Relaxed structures: Sr3Ga3Ge2NbO14

In Sr3Ga3Ge2NbO14, every Ga atom was replaced by Al, Sc or In. Each began in the structure of Sr3Ga3Ge2NbO14, and the atoms and the lattice relaxed within its symmetry.

Sr3Ga3Ge2NbO14 (P321), relaxed in PBEsol (Quantum ESPRESSO):
{"group": "P321", "cell": {"a": 8.357, "c": 5.111}, "sites": [["Ga", "3f", 0, 0.7534, 0.5], ["Ge", "2d", "1/3", "2/3", 0.4677], ["Nb", "1a", 0, 0, 0], ["O", "2d", "1/3", "2/3", 0.8046], ["O", "6g", 0.0863, 0.2184, 0.7665], ["O", "6g", 0.1575, 0.6946, 0.315], ["Sr", "3e", 0, 0.4245, 0]]}

Sr3Ga3Ge2NbO14 (P321), relaxed in r2SCAN (VASP):
{"group": "P321", "cell": {"a": 8.403, "c": 5.132}, "sites": [["Ga", "3f", 0, 0.7524, 0.5], ["Ge", "2d", "1/3", "2/3", 0.4684], ["Nb", "1a", 0, 0, 0], ["O", "2d", "1/3", "2/3", 0.8035], ["O", "6g", 0.0888, 0.2178, 0.7669], ["O", "6g", 0.1587, 0.6952, 0.3197], ["Sr", "3e", 0, 0.4249, 0]]}

Sr3Al3Ge2NbO14 (P321), relaxed in PBEsol (Quantum ESPRESSO):
{"group": "P321", "cell": {"a": 8.276, "c": 5.043}, "sites": [["Al", "3f", 0, 0.7516, 0.5], ["Ge", "2d", "1/3", "2/3", 0.4726], ["Nb", "1a", 0, 0, 0], ["O", "2d", "1/3", "2/3", 0.8143], ["O", "6g", 0.0924, 0.2195, 0.7609], ["O", "6g", 0.1557, 0.6972, 0.3251], ["Sr", "3e", 0, 0.4235, 0]]}

Sr3Sc3Ge2NbO14 (P321), relaxed in PBEsol (Quantum ESPRESSO):
{"group": "P321", "cell": {"a": 8.424, "c": 5.257}, "sites": [["Ge", "2d", "1/3", "2/3", 0.454], ["Nb", "1a", 0, 0, 0], ["O", "2d", "1/3", "2/3", 0.7853], ["O", "6g", 0.0402, 0.1977, 0.7584], ["O", "6g", 0.1504, 0.6836, 0.3139], ["Sc", "3f", 0, 0.7723, 0.5], ["Sr", "3e", 0, 0.427, 0]]}

Sr3Sc3Ge2NbO14 (P321), relaxed in r2SCAN (VASP):
{"group": "P321", "cell": {"a": 8.481, "c": 5.293}, "sites": [["Ge", "2d", "1/3", "2/3", 0.4538], ["Nb", "1a", 0, 0, 0], ["O", "2d", "1/3", "2/3", 0.7823], ["O", "6g", 0.0409, 0.1971, 0.7593], ["O", "6g", 0.1523, 0.6844, 0.3163], ["Sc", "3f", 0, 0.7718, 0.5], ["Sr", "3e", 0, 0.4275, 0]]}

Sr3In3Ge2NbO14 (P321), unstable to distortion according to a learned potential, relaxed in PBEsol (Quantum ESPRESSO):
{"group": "P321", "cell": {"a": 8.537, "c": 5.332}, "sites": [["Ge", "2d", "1/3", "2/3", 0.4488], ["In", "3f", 0, 0.7643, 0.5], ["Nb", "1a", 0, 0, 0], ["O", "2d", "1/3", "2/3", 0.7741], ["O", "6g", 0.0498, 0.2037, 0.7692], ["O", "6g", 0.154, 0.6814, 0.3005], ["Sr", "3e", 0, 0.4246, 0]]}

Sr3In3Ge2NbO14 (P321), unstable to distortion according to a learned potential, relaxed in r2SCAN (VASP):
{"group": "P321", "cell": {"a": 8.585, "c": 5.361}, "sites": [["Ge", "2d", "1/3", "2/3", 0.4483], ["In", "3f", 0, 0.7642, 0.5], ["Nb", "1a", 0, 0, 0], ["O", "2d", "1/3", "2/3", 0.7714], ["O", "6g", 0.0505, 0.2028, 0.7694], ["O", "6g", 0.1555, 0.6824, 0.3037], ["Sr", "3e", 0, 0.4252, 0]]}

Sr3Al3Ge2NbO14 (P321), held on the lattice of Sr3Ga3Ge2NbO14, relaxed in HSE06 (VASP):
{"group": "P321", "cell": {"a": 8.414, "c": 5.122}, "sites": [["Al", "3f", 0, 0.7472, 0.5], ["Ge", "2d", "1/3", "2/3", 0.4775], ["Nb", "1a", 0, 0, 0], ["O", "2d", "1/3", "2/3", 0.8125], ["O", "6g", 0.1016, 0.2168, 0.764], ["O", "6g", 0.1576, 0.6954, 0.338], ["Sr", "3e", 0, 0.4204, 0]]}

Sr3Al3Ge2NbO14 (P321), held on the lattice of Sr3Ga3Ge2NbO14, relaxed in PBEsol (Quantum ESPRESSO):
{"group": "P321", "cell": {"a": 8.357, "c": 5.11}, "sites": [["Al", "3f", 0, 0.7497, 0.5], ["Ge", "2d", "1/3", "2/3", 0.4747], ["Nb", "1a", 0, 0, 0], ["O", "2d", "1/3", "2/3", 0.8128], ["O", "6g", 0.0965, 0.2186, 0.7626], ["O", "6g", 0.1562, 0.696, 0.3293], ["Sr", "3e", 0, 0.4215, 0]]}

Sr3Al3Ge2NbO14 (P321), held on the lattice of Sr3Ga3Ge2NbO14, relaxed in r2SCAN (VASP):
{"group": "P321", "cell": {"a": 8.401, "c": 5.132}, "sites": [["Al", "3f", 0, 0.7475, 0.5], ["Ge", "2d", "1/3", "2/3", 0.4769], ["Nb", "1a", 0, 0, 0], ["O", "2d", "1/3", "2/3", 0.8131], ["O", "6g", 0.1011, 0.2182, 0.7628], ["O", "6g", 0.1575, 0.6965, 0.3353], ["Sr", "3e", 0, 0.4213, 0]]}
